Relaxed structures from a DFT study of B at the coincidence interface of Ir(111) with Al-terminated α-Al2O3(0001)

They can include metastable forms and reference structures, such as a clean host or a free molecule. Learned potentials proposed many of the starting structures, and made any amorphous part.

A slab (Al32BIr72O48), relaxed in r2SCAN with the first 28 atoms held:
153
Lattice="8.1561 4.7089 0 -8.1561 4.7089 0 0 0 33.25" pbc="T T F"
O 1.308 0.858 13.185
O 0.092 3.149 13.185
O 2.684 3.057 13.185
O -2.77 3.213 13.185
O 5.386 3.213 13.185
O -1.394 5.411 13.185
O 6.762 5.411 13.185
O -3.986 5.504 13.185
O 4.17 5.504 13.185
O 1.308 5.567 13.185
O 2.684 7.766 13.185
O 0.092 7.858 13.185
Al -1.357 2.355 13.699
Al -5.436 4.709 13.699
Al 2.721 4.709 13.699
Al -1.357 7.064 13.699
Ir 1.307 0.819 15.738
Ir 2.719 3.075 15.738
Ir -2.771 3.173 15.738
Ir 0.058 3.17 15.738
Ir 5.385 3.173 15.738
Ir -1.359 5.43 15.738
Ir 6.797 5.43 15.738
Ir -4.02 5.525 15.738
Ir 1.307 5.528 15.738
Ir 4.136 5.525 15.738
Ir 2.719 7.784 15.738
Ir 0.058 7.879 15.738
Al 0.002 0 6.497
Al -4.076 2.355 6.497
Al 4.08 2.355 6.497
Al 0.002 4.709 6.497
O 2.613 1.553 6.673
O 0.041 1.671 6.673
O 1.429 3.84 6.673
O -1.465 3.908 6.673
O 6.691 3.908 6.673
O -4.037 4.026 6.673
O 4.12 4.026 6.673
O -2.649 6.194 6.673
O 5.507 6.194 6.673
O 2.613 6.262 6.673
O 0.041 6.38 6.673
O 1.429 8.549 6.673
Al -1.357 2.355 7.566
Al -5.435 4.709 7.566
Al 2.721 4.709 7.566
Al -1.357 7.064 7.566
Al 1.361 2.355 7.829
Al -2.717 4.709 7.829
Al 5.439 4.709 7.829
Al 1.361 7.064 7.829
O -1.354 0.888 8.834
O -2.629 3.085 8.834
O -0.089 3.091 8.834
O -5.432 3.243 8.834
O 2.724 3.243 8.834
O -6.707 5.44 8.834
O -4.167 5.445 8.834
O 1.449 5.44 8.834
O 3.989 5.445 8.834
O -1.354 5.597 8.834
O -2.629 7.794 8.834
O -0.089 7.8 8.834
Al 0.002 0 9.714
Al -4.076 2.355 9.714
Al 4.08 2.355 9.714
Al 0.002 4.709 9.714
Al -1.357 2.355 10.163
Al -5.435 4.709 10.163
Al 2.721 4.709 10.163
Al -1.357 7.064 10.163
O 0.007 1.462 11.034
O 2.812 1.628 11.034
O -4.072 3.817 11.034
O 4.085 3.817 11.034
O -1.267 3.982 11.034
O 1.266 3.974 11.034
O 6.89 3.982 11.034
O 0.007 6.171 11.034
O -2.812 6.329 11.034
O 2.812 6.337 11.034
O 5.344 6.329 11.034
O 1.266 8.683 11.034
Al 1.361 2.355 12.015
Al -2.717 4.709 12.015
Al 5.44 4.71 12.015
Al 1.361 7.064 12.015
Al 0.002 0 12.284
Al -4.076 2.355 12.284
Al 4.08 2.355 12.284
Al 0.002 4.709 12.284
Ir -4.075 2.353 17.947
Ir -1.358 2.355 17.917
Ir -8.153 4.708 17.949
Ir -5.436 4.708 17.915
Ir 0.002 4.709 17.947
Ir 2.72 4.708 17.915
Ir -4.076 7.063 17.947
Ir -1.358 7.065 17.916
Ir 1.36 2.355 17.956
Ir -2.717 4.71 17.954
Ir 5.437 4.708 17.958
Ir 1.361 7.064 17.955
Ir -2.715 1.57 20.136
Ir 0 1.57 20.136
Ir -6.792 3.923 20.138
Ir -4.074 3.923 20.135
Ir -1.357 3.927 20.139
Ir 1.359 3.924 20.135
Ir 4.077 3.923 20.139
Ir 6.8 3.926 20.137
Ir -5.438 6.277 20.135
Ir -2.716 6.283 20.135
Ir 0.001 6.282 20.135
Ir 2.725 6.277 20.136
Ir -1.356 0.785 22.382
Ir 1.361 0.787 22.377
Ir -5.443 3.146 22.358
Ir -2.717 3.137 22.378
Ir 0.004 3.138 22.377
Ir 2.732 3.146 22.358
Ir -4.075 5.495 22.372
Ir -1.355 5.484 22.358
Ir 1.362 5.495 22.372
Ir 4.083 5.496 22.378
Ir -2.714 7.85 22.377
Ir 0.001 7.85 22.378
Ir -0.004 0.006 24.596
Ir -1.356 2.347 24.592
Ir -4.082 2.36 24.556
Ir 1.368 2.359 24.557
Ir 4.085 2.358 24.581
Ir -5.44 4.712 24.578
Ir -2.714 4.704 24.584
Ir 0.002 4.704 24.582
Ir 2.727 4.712 24.578
Ir 5.448 4.714 24.597
Ir -1.357 7.056 24.552
Ir 1.358 7.068 24.583
Ir 2.718 1.573 26.746
Ir -4.076 3.922 26.745
Ir 1.363 3.921 26.746
Ir -2.713 6.282 26.745
Ir -0.001 6.281 26.745
Ir 2.725 6.28 26.745
Ir -6.758 3.904 26.752
Ir 4.043 3.904 26.753
Ir -1.357 3.965 26.753
Ir -2.774 1.603 26.856
Ir 0.059 1.603 26.854
Ir -1.357 8.567 26.856
B -1.356 0.787 28.022
